Relaxed structures from a DFT study of N at the Σ13 (431)[-111] symmetric tilt grain boundary in fcc Cu

They can include metastable forms and reference structures, such as a clean host or a free molecule. Learned potentials proposed many of the starting structures, and made any amorphous part.

A periodic cell (204 Cu and 1 N atoms), relaxed in r2SCAN with the first 30 atoms held:
205
Lattice="8.2576 5.2632 0 -2.0644 10.5264 0 0 0 24.3957" pbc="T T T"
Cu -0.011 1.46 0
Cu 4.099 2.841 0
Cu 1.796 4.2 0
Cu 4.048 5.269 0
Cu 2.053 6.723 0
Cu -0.03 8.105 0
Cu 6.164 8.105 0
Cu 3.86 9.463 0
Cu -0.081 10.531 0
Cu 6.112 10.532 0
Cu 4.118 11.986 0
Cu 5.925 14.727 0
Cu 0.014 5.767 1.167
Cu 6.208 5.767 1.167
Cu 2.079 11.029 1.167
Cu 2.089 2.034 1.319
Cu 4.154 7.297 1.319
Cu 6.218 12.56 1.319
Cu -0.046 3.351 1.593
Cu 2.018 8.614 1.593
Cu 4.084 13.877 1.593
Cu -0.046 3.351 22.803
Cu 2.018 8.614 22.803
Cu 4.084 13.877 22.803
Cu 2.089 2.034 23.076
Cu 4.154 7.297 23.076
Cu 6.218 12.56 23.076
Cu 0.014 5.767 23.229
Cu 6.208 5.767 23.229
Cu 2.079 11.029 23.229
Cu 4.127 4.703 2.208
Cu 0 9.965 2.211
Cu 6.193 9.965 2.211
Cu 0.049 0.9 2.385
Cu 2.112 6.167 2.389
Cu 4.177 11.425 2.388
Cu 6.203 7.602 2.745
Cu 2.074 12.865 2.745
Cu 0.011 7.601 2.752
Cu 2.026 3.761 3.058
Cu 4.093 9.02 3.071
Cu 6.158 14.283 3.064
Cu 6.205 5.147 3.504
Cu 0.013 5.15 3.512
Cu 2.078 10.412 3.513
Cu 2.08 1.339 3.798
Cu 4.141 6.601 3.797
Cu 6.209 11.861 3.8
Cu -0.004 2.733 4.126
Cu 2.061 7.993 4.137
Cu 4.127 13.253 4.126
Cu 4.111 4.135 4.551
Cu -0.016 9.397 4.562
Cu 6.176 9.397 4.564
Cu 0.007 0.304 4.846
Cu 2.07 5.568 4.857
Cu 4.137 10.829 4.861
Cu 0.007 6.984 5.209
Cu 6.196 6.984 5.192
Cu 2.073 12.249 5.202
Cu 2.05 3.143 5.55
Cu 4.114 8.395 5.568
Cu 6.181 13.654 5.56
Cu -0.011 4.543 5.932
Cu 6.184 4.535 5.913
Cu 2.059 9.802 5.933
Cu 4.118 5.977 6.248
Cu -0.001 11.247 6.248
Cu 6.19 11.241 6.261
Cu 0 2.126 6.601
Cu 2.068 7.383 6.627
Cu 4.136 12.644 6.615
Cu 4.114 3.538 6.965
Cu -0.013 8.79 6.981
Cu 6.172 8.793 6.98
Cu 2.033 4.955 7.33
Cu 4.113 10.207 7.331
Cu 6.181 15.468 7.3
Cu 0.002 6.386 7.629
Cu 6.184 6.378 7.598
Cu 2.08 11.652 7.623
Cu 2.063 2.539 8.024
Cu 4.114 7.781 8.061
Cu 6.191 13.065 8.066
Cu -0.039 3.915 8.397
Cu 2.048 9.174 8.396
Cu 4.11 14.442 8.369
Cu 0.02 10.62 8.639
Cu 4.076 5.362 8.664
Cu 6.166 10.63 8.678
Cu -0.011 1.507 9.017
Cu 2.086 6.762 9.143
Cu 4.165 12.023 9.108
Cu 4.122 2.926 9.416
Cu 6.153 8.178 9.435
Cu -0.02 8.186 9.455
Cu 1.97 4.347 9.815
Cu 4.079 9.614 9.808
Cu 6.122 14.91 9.81
Cu 6.104 5.802 9.942
Cu -0.021 5.811 9.969
Cu 2.088 11.079 9.981
Cu 2.195 1.947 10.578
Cu 4.157 7.172 10.636
Cu 6.228 12.428 10.586
N 0.572 0.862 10.787
Cu 2.018 8.505 10.892
Cu 4.087 13.745 10.861
Cu -0.044 3.088 10.954
Cu 4.053 4.742 11.022
Cu 6.191 9.984 11.029
Cu -0.014 10.027 11.052
Cu 2.072 3.813 12.234
Cu 0.076 5.223 12.163
Cu 6.147 5.244 12.167
Cu 2.31 6.334 12.225
Cu 0.017 7.671 12.204
Cu 4.13 9.08 12.207
Cu 2.148 10.536 12.206
Cu 4.411 11.601 12.201
Cu 2.101 12.96 12.223
Cu 6.163 14.268 12.221
Cu 6.175 7.692 12.301
Cu 0.093 0.973 12.685
Cu 4.088 4.765 13.383
Cu 0.022 9.997 13.406
Cu 6.175 10.041 13.367
Cu 2.038 8.499 13.526
Cu 4.103 13.767 13.538
Cu -0.02 3.29 13.582
Cu 4.158 7.18 13.816
Cu 6.239 12.438 13.831
Cu 2.138 1.931 13.856
Cu 0.017 5.826 14.387
Cu 6.218 5.837 14.385
Cu 2.083 11.098 14.423
Cu 2.026 4.369 14.63
Cu 4.085 9.632 14.601
Cu 6.162 14.889 14.607
Cu 4.136 2.938 14.978
Cu -0.006 8.177 14.979
Cu 6.177 8.2 14.972
Cu 0.047 1.513 15.28
Cu 2.103 6.774 15.283
Cu 4.172 12.039 15.292
Cu 4.134 5.39 15.722
Cu -0.004 10.646 15.734
Cu 6.189 10.644 15.718
Cu -0.012 3.94 16.032
Cu 2.053 9.195 16.012
Cu 4.123 14.466 16.014
Cu 2.073 2.542 16.37
Cu 4.132 7.802 16.352
Cu 6.197 13.066 16.356
Cu 0.019 6.387 16.765
Cu 6.215 6.393 16.763
Cu 2.084 11.659 16.778
Cu 2.067 4.966 17.081
Cu 4.124 10.225 17.072
Cu 6.19 15.488 17.081
Cu 4.128 3.549 17.425
Cu -0.005 8.806 17.422
Cu 6.186 8.807 17.422
Cu 0.015 2.129 17.778
Cu 2.079 7.395 17.777
Cu 4.143 12.66 17.782
Cu 4.142 5.99 18.143
Cu 6.202 11.249 18.139
Cu 0.008 11.251 18.148
Cu 0.005 4.55 18.474
Cu 6.199 4.551 18.47
Cu 2.068 9.812 18.469
Cu 2.061 3.144 18.844
Cu 4.124 8.406 18.837
Cu 6.189 13.667 18.84
Cu 0.017 6.99 19.186
Cu 6.211 6.991 19.188
Cu 2.08 12.256 19.194
Cu 0.019 0.311 19.543
Cu 2.084 5.576 19.542
Cu 4.146 10.839 19.539
Cu 4.123 4.143 19.838
Cu -0.007 9.402 19.837
Cu 6.186 9.404 19.836
Cu 0.006 2.734 20.267
Cu 2.069 7.997 20.265
Cu 4.132 13.261 20.267
Cu 2.087 1.342 20.599
Cu 4.153 6.605 20.597
Cu 6.215 11.866 20.595
Cu 0.022 5.155 20.885
Cu 6.215 5.154 20.885
Cu 2.085 10.416 20.886
Cu 2.034 3.763 21.335
Cu 4.097 9.025 21.33
Cu 6.161 14.287 21.332
Cu 0.013 7.602 21.644
Cu 6.207 7.603 21.646
Cu 2.078 12.868 21.649
Cu 0.053 0.901 22.01
Cu 2.118 6.167 22.008
Cu 4.181 11.429 22.008
Cu 4.133 4.707 22.185
Cu 0.004 9.966 22.185
Cu 6.197 9.969 22.184

A periodic cell (204 Cu and 1 N atoms), relaxed in r2SCAN with the first 30 atoms held:
205
Lattice="8.2576 5.2632 0 -2.0644 10.5264 0 0 0 24.3957" pbc="T T T"
Cu -0.011 1.46 0
Cu 4.099 2.841 0
Cu 1.796 4.2 0
Cu 4.048 5.269 0
Cu 2.053 6.723 0
Cu -0.03 8.105 0
Cu 6.164 8.105 0
Cu 3.86 9.463 0
Cu -0.081 10.531 0
Cu 6.112 10.532 0
Cu 4.118 11.986 0
Cu 5.925 14.727 0
Cu 0.014 5.767 1.167
Cu 6.208 5.767 1.167
Cu 2.079 11.029 1.167
Cu 2.089 2.034 1.319
Cu 4.154 7.297 1.319
Cu 6.218 12.56 1.319
Cu -0.046 3.351 1.593
Cu 2.018 8.614 1.593
Cu 4.084 13.877 1.593
Cu -0.046 3.351 22.803
Cu 2.018 8.614 22.803
Cu 4.084 13.877 22.803
Cu 2.089 2.034 23.076
Cu 4.154 7.297 23.076
Cu 6.218 12.56 23.076
Cu 0.014 5.767 23.229
Cu 6.208 5.767 23.229
Cu 2.079 11.029 23.229
Cu 4.119 4.675 2.203
Cu -0.01 9.943 2.204
Cu 6.185 9.941 2.205
Cu 0.048 0.88 2.387
Cu 2.113 6.139 2.381
Cu 4.178 11.406 2.384
Cu 0.008 7.581 2.749
Cu 6.205 7.58 2.755
Cu 2.075 12.842 2.751
Cu 2.024 3.729 3.078
Cu 4.089 8.996 3.074
Cu 6.151 14.26 3.076
Cu 0.008 5.116 3.507
Cu 6.199 5.117 3.51
Cu 2.072 10.383 3.502
Cu 4.143 6.565 3.794
Cu 0.013 11.832 3.8
Cu 6.206 11.832 3.795
Cu -0.004 2.691 4.139
Cu 2.058 7.955 4.122
Cu 4.124 13.217 4.137
Cu 4.106 4.091 4.555
Cu -0.027 9.359 4.552
Cu 6.173 9.358 4.559
Cu -0.002 0.262 4.863
Cu 2.067 5.521 4.854
Cu 4.133 10.792 4.857
Cu 0.002 6.942 5.196
Cu 6.199 6.939 5.209
Cu 2.072 12.207 5.202
Cu 2.046 3.086 5.576
Cu 4.112 8.348 5.556
Cu 6.168 13.608 5.57
Cu -0.013 4.489 5.929
Cu 6.174 4.475 5.929
Cu 2.047 9.751 5.909
Cu 4.123 5.914 6.247
Cu -0.013 11.189 6.248
Cu 6.188 11.19 6.25
Cu 0.006 2.062 6.634
Cu 2.07 7.317 6.596
Cu 4.133 12.578 6.654
Cu 4.101 3.474 6.981
Cu -0.041 8.738 6.964
Cu 6.173 8.734 6.98
Cu 2.039 4.896 7.334
Cu 4.104 10.155 7.317
Cu 6.153 15.412 7.328
Cu 0.014 6.337 7.603
Cu 6.203 6.31 7.61
Cu 2.064 11.591 7.598
Cu 4.131 7.691 8.03
Cu 2.057 2.45 8.075
Cu 6.172 12.969 8.084
Cu 2.015 9.077 8.329
Cu -0.029 3.842 8.383
Cu 4.083 14.338 8.395
Cu 4.091 5.3 8.676
Cu -0.066 10.564 8.658
Cu 6.18 10.566 8.651
Cu 2.112 6.713 9.147
Cu 0.026 1.44 9.159
Cu 4.175 11.942 9.275
Cu -0.016 8.134 9.434
Cu 6.18 8.094 9.449
Cu 4.093 2.86 9.454
Cu 4.081 9.421 9.705
Cu 1.989 4.279 9.783
Cu 6.107 14.801 9.779
Cu 6.154 5.725 9.929
Cu -0.018 5.76 9.922
Cu 1.945 10.958 9.878
Cu 2.11 1.875 10.716
Cu 4.173 7.116 10.739
Cu 6.301 12.436 10.721
Cu -0.039 3.203 10.901
Cu 1.969 8.409 10.932
Cu 4.086 13.803 10.926
Cu 4.051 4.713 11.03
Cu -0.114 9.975 11.026
Cu 6.192 9.979 10.995
N 3.589 10.826 10.973
Cu 2.02 3.875 12.205
Cu 0.017 5.327 12.153
Cu 6.176 5.375 12.171
Cu 4.093 9.182 12.177
Cu 1.979 10.657 12.159
Cu 6.138 14.411 12.227
Cu -0.005 7.754 12.33
Cu 6.202 7.785 12.279
Cu 0.195 1.115 12.377
Cu 2.251 6.378 12.437
Cu 2.05 13.094 12.376
Cu 4.358 11.749 12.49
Cu 4.085 4.884 13.38
Cu -0.045 10.109 13.375
Cu 6.179 10.129 13.364
Cu -0.033 3.339 13.548
Cu 2.033 8.632 13.551
Cu 4.099 13.939 13.59
Cu 2.099 1.99 13.825
Cu 4.184 7.303 13.779
Cu 6.243 12.551 13.862
Cu 0.024 5.911 14.383
Cu 6.207 5.916 14.405
Cu 2.068 11.158 14.407
Cu 2.015 4.44 14.606
Cu 4.092 9.71 14.604
Cu 6.157 14.984 14.634
Cu 4.114 3.011 14.976
Cu -0.003 8.273 14.987
Cu 6.184 8.283 14.966
Cu 0.037 1.592 15.284
Cu 2.115 6.849 15.263
Cu 4.166 12.12 15.262
Cu 4.125 5.459 15.721
Cu -0.007 10.716 15.732
Cu 6.189 10.722 15.719
Cu -0.015 4.01 16.014
Cu 6.178 4.012 16.039
Cu 2.058 9.266 16.024
Cu 4.134 7.867 16.346
Cu 2.064 2.605 16.355
Cu 6.194 13.136 16.372
Cu 0.018 6.454 16.759
Cu 6.211 6.464 16.767
Cu 2.086 11.722 16.768
Cu 2.059 5.024 17.071
Cu 4.128 10.291 17.068
Cu 6.189 15.555 17.086
Cu 4.118 3.605 17.422
Cu -0.005 8.867 17.428
Cu 6.187 8.871 17.419
Cu 0.013 2.191 17.78
Cu 2.077 7.447 17.77
Cu 4.141 12.712 17.78
Cu 4.138 6.04 18.14
Cu 0.011 11.306 18.145
Cu 6.202 11.304 18.142
Cu 0.004 4.602 18.466
Cu 6.195 4.603 18.473
Cu 2.071 9.863 18.469
Cu 2.057 3.19 18.842
Cu 4.124 8.452 18.834
Cu 6.186 13.718 18.848
Cu 0.015 7.034 19.186
Cu 6.209 7.036 19.19
Cu 2.081 12.299 19.19
Cu 0.02 0.354 19.543
Cu 2.083 5.616 19.537
Cu 4.148 10.877 19.537
Cu 4.12 4.179 19.836
Cu -0.006 9.443 19.838
Cu 6.186 9.442 19.835
Cu 0.003 2.771 20.268
Cu 2.067 8.032 20.263
Cu 4.132 13.297 20.267
Cu 2.088 1.375 20.597
Cu 4.151 6.637 20.591
Cu 6.215 11.9 20.595
Cu 0.024 5.185 20.88
Cu 6.218 5.184 20.883
Cu 2.089 10.447 20.882
Cu 2.034 3.788 21.341
Cu 4.098 9.047 21.338
Cu 6.162 14.313 21.344
Cu 0.012 7.624 21.649
Cu 6.204 7.624 21.651
Cu 2.077 12.888 21.653
Cu 0.052 0.923 22.005
Cu 2.116 6.188 22.003
Cu 4.18 11.45 22.002
Cu 4.14 4.731 22.179
Cu 0.01 9.991 22.181
Cu 6.203 9.99 22.18

A periodic cell (203 Cu and 1 N atoms), relaxed in r2SCAN with the first 30 atoms held:
204
Lattice="8.2576 5.2632 0 -2.0644 10.5264 0 0 0 24.3957" pbc="T T T"
Cu -0.011 1.46 0
Cu 4.099 2.841 0
Cu 1.796 4.2 0
Cu 4.048 5.269 0
Cu 2.053 6.723 0
Cu -0.03 8.105 0
Cu 6.164 8.105 0
Cu 3.86 9.463 0
Cu -0.081 10.531 0
Cu 6.112 10.532 0
Cu 4.118 11.986 0
Cu 5.925 14.727 0
Cu 0.014 5.767 1.167
Cu 6.208 5.767 1.167
Cu 2.079 11.029 1.167
Cu 2.089 2.034 1.319
Cu 4.154 7.297 1.319
Cu 6.218 12.56 1.319
Cu -0.046 3.351 1.593
Cu 2.018 8.614 1.593
Cu 4.084 13.877 1.593
Cu -0.046 3.351 22.803
Cu 2.018 8.614 22.803
Cu 4.084 13.877 22.803
Cu 2.089 2.034 23.076
Cu 4.154 7.297 23.076
Cu 6.218 12.56 23.076
Cu 0.014 5.767 23.229
Cu 6.208 5.767 23.229
Cu 2.079 11.029 23.229
Cu 4.116 4.662 2.205
Cu -0.017 9.92 2.201
Cu 6.18 9.927 2.205
Cu 0.047 0.867 2.385
Cu 2.113 6.117 2.385
Cu 4.177 11.39 2.383
Cu 2.075 12.831 2.749
Cu 0.012 7.562 2.76
Cu 6.203 7.565 2.76
Cu 2.026 3.707 3.103
Cu 4.087 8.972 3.089
Cu 6.155 14.244 3.084
Cu 0.007 5.093 3.508
Cu 6.202 5.103 3.508
Cu 2.067 10.35 3.499
Cu 4.141 6.54 3.806
Cu 0.007 11.803 3.792
Cu 6.204 11.811 3.8
Cu -0.005 2.668 4.139
Cu 2.062 7.914 4.135
Cu 4.128 13.204 4.127
Cu 4.103 4.072 4.566
Cu -0.018 9.323 4.561
Cu 6.165 9.328 4.558
Cu 0.007 0.236 4.869
Cu 2.065 5.483 4.882
Cu 4.123 10.76 4.856
Cu 0.003 6.901 5.204
Cu 6.2 6.915 5.212
Cu 2.063 12.18 5.167
Cu 2.041 3.024 5.61
Cu 4.109 8.309 5.582
Cu 6.185 13.588 5.573
Cu -0.025 4.442 5.932
Cu 6.17 4.466 5.927
Cu 2.043 9.69 5.918
Cu 6.177 11.146 6.249
Cu 4.123 5.892 6.276
Cu 0.002 11.115 6.26
Cu 0.014 2.008 6.637
Cu 2.064 7.258 6.636
Cu 4.149 12.573 6.592
Cu 4.073 3.44 6.992
Cu -0.041 8.702 7.001
Cu 6.159 8.703 6.988
Cu 4.091 10.114 7.326
Cu 6.172 15.367 7.341
Cu 2.005 4.804 7.366
Cu 2.137 11.573 7.5
Cu -0.011 6.281 7.605
Cu 6.214 6.303 7.627
Cu 2.089 2.262 8.132
Cu 4.12 7.684 8.1
Cu 6.155 12.914 8.055
Cu 1.999 9.015 8.339
Cu -0.052 3.746 8.384
Cu 4.042 14.329 8.354
Cu 4.042 5.276 8.68
Cu 6.096 10.528 8.674
Cu 0.02 1.334 9.224
Cu 2.065 6.655 9.194
Cu 4.071 11.947 9.189
Cu 4.097 2.862 9.508
Cu -0.064 8.026 9.452
Cu 6.152 8.088 9.491
N -0.192 11.49 9.61
Cu 1.692 10.965 9.685
Cu 5.985 14.659 9.744
Cu 1.952 4.205 9.809
Cu 3.927 9.577 9.786
Cu -0.085 5.636 9.889
Cu 6.097 5.699 9.914
Cu 4.134 7.168 10.73
Cu -0.219 9.984 10.841
Cu 6.208 12.376 10.763
Cu 1.948 8.508 10.878
Cu -0.103 3.234 10.987
Cu 3.997 4.754 11.038
Cu 6.043 9.973 11.014
Cu 4.021 13.724 10.961
Cu 2.071 1.916 11.25
Cu 2.066 10.717 11.969
Cu -0.104 5.467 12.138
Cu 6.116 5.38 12.15
Cu 4.03 9.19 12.2
Cu 6.103 14.471 12.183
Cu 1.964 4.084 12.27
Cu 6.135 7.805 12.333
Cu -0.037 7.885 12.257
Cu 2.069 13.141 12.426
Cu 2.191 6.512 12.477
Cu 4.268 11.693 12.519
Cu 0.013 1.16 12.709
Cu -0.046 10.24 13.239
Cu 4.051 4.963 13.392
Cu 6.109 10.177 13.361
Cu 1.993 8.763 13.516
Cu -0.071 3.476 13.573
Cu 4.101 13.966 13.588
Cu 2.067 2.12 13.838
Cu 6.23 12.59 13.809
Cu 4.133 7.355 13.853
Cu 2.075 11.246 14.274
Cu 0.004 5.975 14.376
Cu 6.19 5.971 14.386
Cu 4.063 9.77 14.613
Cu 6.16 15.047 14.588
Cu 2.006 4.53 14.669
Cu -0.026 8.363 14.918
Cu 4.106 3.083 14.986
Cu 6.158 8.336 14.981
Cu 0.015 1.665 15.298
Cu 2.08 6.946 15.258
Cu 4.151 12.167 15.265
Cu 4.112 5.522 15.739
Cu -0.004 10.786 15.655
Cu 6.175 10.772 15.713
Cu -0.032 4.074 16.029
Cu 6.177 4.068 16.023
Cu 2.034 9.347 15.991
Cu 6.186 13.189 16.328
Cu 2.051 2.662 16.365
Cu 4.111 7.928 16.365
Cu 0.006 6.52 16.744
Cu 2.07 11.765 16.714
Cu 6.197 6.508 16.767
Cu 2.048 5.091 17.092
Cu 4.114 10.339 17.071
Cu 6.189 15.605 17.058
Cu 4.11 3.649 17.423
Cu -0.015 8.924 17.389
Cu 6.172 8.915 17.426
Cu -0.001 2.235 17.784
Cu 2.065 7.506 17.769
Cu 4.13 12.756 17.763
Cu 0.003 11.344 18.114
Cu 6.194 11.349 18.131
Cu 4.128 6.085 18.152
Cu -0.007 4.648 18.465
Cu 6.191 4.641 18.462
Cu 2.06 9.908 18.45
Cu 2.048 3.23 18.841
Cu 4.112 8.493 18.845
Cu 6.181 13.754 18.822
Cu 0.009 7.075 19.174
Cu 6.201 7.071 19.192
Cu 2.072 12.329 19.166
Cu 0.015 0.384 19.527
Cu 2.076 5.653 19.543
Cu 4.142 10.913 19.532
Cu 4.116 4.207 19.835
Cu -0.011 9.474 19.82
Cu 6.18 9.476 19.835
Cu -0.005 2.8 20.267
Cu 2.059 8.065 20.262
Cu 4.126 13.324 20.257
Cu 2.083 1.4 20.579
Cu 4.147 6.663 20.597
Cu 6.212 11.928 20.585
Cu 0.022 5.213 20.876
Cu 6.215 5.206 20.878
Cu 2.087 10.472 20.872
Cu 2.029 3.805 21.347
Cu 4.094 9.07 21.346
Cu 6.161 14.33 21.335
Cu 2.072 12.9 21.645
Cu 0.007 7.641 21.651
Cu 6.201 7.641 21.656
Cu 0.05 0.938 21.995
Cu 2.114 6.204 22
Cu 4.179 11.468 21.996
Cu 4.141 4.742 22.177
Cu 0.014 10.012 22.168
Cu 6.207 10.012 22.175

A periodic cell (203 Cu and 1 N atoms), relaxed in r2SCAN with the first 30 atoms held:
204
Lattice="8.2576 5.2632 0 -2.0644 10.5264 0 0 0 24.3957" pbc="T T T"
Cu -0.011 1.46 0
Cu 4.099 2.841 0
Cu 1.796 4.2 0
Cu 4.048 5.269 0
Cu 2.053 6.723 0
Cu -0.03 8.105 0
Cu 6.164 8.105 0
Cu 3.86 9.463 0
Cu -0.081 10.531 0
Cu 6.112 10.532 0
Cu 4.118 11.986 0
Cu 5.925 14.727 0
Cu 0.014 5.767 1.167
Cu 6.208 5.767 1.167
Cu 2.079 11.029 1.167
Cu 2.089 2.034 1.319
Cu 4.154 7.297 1.319
Cu 6.218 12.56 1.319
Cu -0.046 3.351 1.593
Cu 2.018 8.614 1.593
Cu 4.084 13.877 1.593
Cu -0.046 3.351 22.803
Cu 2.018 8.614 22.803
Cu 4.084 13.877 22.803
Cu 2.089 2.034 23.076
Cu 4.154 7.297 23.076
Cu 6.218 12.56 23.076
Cu 0.014 5.767 23.229
Cu 6.208 5.767 23.229
Cu 2.079 11.029 23.229
Cu 4.134 4.714 2.224
Cu 0.001 9.969 2.216
Cu 6.192 9.964 2.218
Cu 0.048 0.903 2.396
Cu 2.115 6.168 2.4
Cu 4.177 11.435 2.4
Cu 0.009 7.601 2.755
Cu 6.201 7.596 2.774
Cu 2.075 12.871 2.76
Cu 2.03 3.76 3.082
Cu 4.091 9.025 3.077
Cu 6.155 14.286 3.076
Cu 0.014 5.147 3.521
Cu 6.208 5.157 3.533
Cu 2.078 10.422 3.519
Cu 2.08 1.343 3.81
Cu 4.146 6.61 3.826
Cu 6.208 11.865 3.807
Cu 2.06 7.999 4.142
Cu -0.007 2.727 4.152
Cu 4.123 13.269 4.154
Cu 4.115 4.149 4.584
Cu -0.018 9.4 4.568
Cu 6.172 9.396 4.579
Cu 0.007 0.308 4.872
Cu 2.074 5.575 4.879
Cu 4.136 10.847 4.874
Cu 0.003 6.985 5.216
Cu 2.07 12.264 5.226
Cu 6.198 6.982 5.266
Cu 2.047 3.14 5.584
Cu 4.111 8.414 5.581
Cu 6.175 13.664 5.574
Cu -0.015 4.534 5.949
Cu 2.053 9.817 5.939
Cu 6.186 4.559 5.981
Cu 4.135 5.996 6.3
Cu -0.006 11.25 6.265
Cu 6.185 11.243 6.27
Cu 2.063 7.398 6.631
Cu -0.01 2.112 6.66
Cu 4.13 12.673 6.658
Cu 4.114 3.558 7.011
Cu -0.022 8.804 6.989
Cu 6.167 8.786 7.019
Cu 2.047 4.961 7.344
Cu 4.105 10.242 7.347
Cu 6.174 15.48 7.341
Cu 0.002 6.386 7.632
Cu 2.068 11.665 7.642
Cu 6.207 6.367 7.782
Cu 2.037 2.531 8.067
Cu 4.116 7.811 8.065
Cu 6.181 13.049 8.066
Cu -0.04 3.913 8.407
Cu 2.033 9.205 8.393
Cu 6.169 3.967 8.476
Cu 4.133 5.402 8.728
Cu 6.16 10.631 8.688
Cu -0.024 10.651 8.679
Cu 2.084 6.776 9.12
Cu -0.004 1.478 9.197
Cu 4.16 12.064 9.183
Cu 4.096 2.936 9.448
Cu -0.018 8.192 9.444
Cu 6.158 8.133 9.514
Cu 2.003 4.38 9.8
Cu 4.056 9.639 9.804
Cu 6.163 14.864 9.778
Cu -0.024 5.829 9.979
Cu 2.045 11.105 9.999
Cu 2.082 1.945 10.593
Cu 6.365 5.84 10.609
Cu 4.128 7.206 10.575
Cu 6.228 12.47 10.648
Cu -0.049 3.278 10.877
Cu 2.006 8.508 10.866
Cu 4.087 13.798 10.926
Cu 4.051 4.784 11.033
Cu -0.046 10.06 11.029
Cu 6.137 10.055 11.027
Cu 0.247 1.129 12.185
Cu 2.016 3.835 12.198
N 5.701 4.782 12.195
Cu 0.01 5.317 12.204
Cu 2.283 6.358 12.176
Cu -0.009 7.744 12.19
Cu 6.196 7.786 12.193
Cu 4.099 9.07 12.197
Cu 2.113 10.5 12.205
Cu 4.347 11.59 12.177
Cu 2.002 12.894 12.192
Cu 6.17 14.439 12.199
Cu 4.049 4.776 13.36
Cu 6.13 10.048 13.371
Cu -0.052 10.051 13.371
Cu -0.053 3.269 13.515
Cu 2.001 8.494 13.524
Cu 4.083 13.789 13.466
Cu 6.223 12.462 13.737
Cu 2.079 1.938 13.792
Cu 6.37 5.839 13.772
Cu 4.121 7.197 13.811
Cu -0.035 5.821 14.426
Cu 2.034 11.099 14.407
Cu 1.998 4.374 14.594
Cu 4.047 9.632 14.591
Cu 6.158 14.853 14.621
Cu 4.093 2.931 14.944
Cu 6.152 8.126 14.878
Cu -0.024 8.183 14.953
Cu -0.007 1.469 15.193
Cu 4.154 12.058 15.21
Cu 2.078 6.768 15.276
Cu 4.126 5.396 15.664
Cu -0.032 10.644 15.719
Cu 6.151 10.624 15.71
Cu 6.162 3.962 15.918
Cu -0.045 3.904 15.988
Cu 2.024 9.196 16.002
Cu 2.033 2.524 16.326
Cu 4.111 7.805 16.327
Cu 6.176 13.042 16.33
Cu 6.204 6.36 16.608
Cu -0.003 6.379 16.767
Cu 2.061 11.66 16.757
Cu 4.097 10.236 17.048
Cu 2.043 4.955 17.052
Cu 6.168 15.473 17.055
Cu 4.11 3.555 17.383
Cu -0.029 8.798 17.41
Cu 6.16 8.78 17.379
Cu -0.014 2.104 17.732
Cu 4.125 12.668 17.736
Cu 2.06 7.392 17.764
Cu 4.134 5.993 18.092
Cu -0.011 11.243 18.132
Cu 6.18 11.238 18.127
Cu -0.019 4.526 18.447
Cu 6.184 4.555 18.414
Cu 2.047 9.811 18.457
Cu 2.044 3.135 18.811
Cu 4.105 8.411 18.815
Cu 6.171 13.658 18.822
Cu 6.196 6.977 19.128
Cu 0 6.979 19.18
Cu 2.068 12.26 19.169
Cu 0.004 0.304 19.523
Cu 2.073 5.57 19.516
Cu 4.131 10.843 19.52
Cu 4.115 4.147 19.811
Cu -0.022 9.396 19.83
Cu 6.17 9.392 19.817
Cu -0.008 2.723 20.242
Cu 4.123 13.266 20.242
Cu 2.057 7.994 20.256
Cu 2.077 1.337 20.586
Cu 4.144 6.606 20.569
Cu 6.206 11.86 20.589
Cu 0.013 5.142 20.875
Cu 6.207 5.154 20.863
Cu 2.077 10.418 20.877
Cu 2.029 3.756 21.312
Cu 4.089 9.024 21.318
Cu 6.153 14.283 21.321
Cu 0.008 7.597 21.64
Cu 6.201 7.594 21.619
Cu 2.073 12.868 21.634
Cu 0.047 0.902 22
Cu 2.114 6.163 21.997
Cu 4.177 11.432 21.996
Cu 4.131 4.71 22.173
Cu -0.001 9.963 22.181
Cu 6.192 9.96 22.179
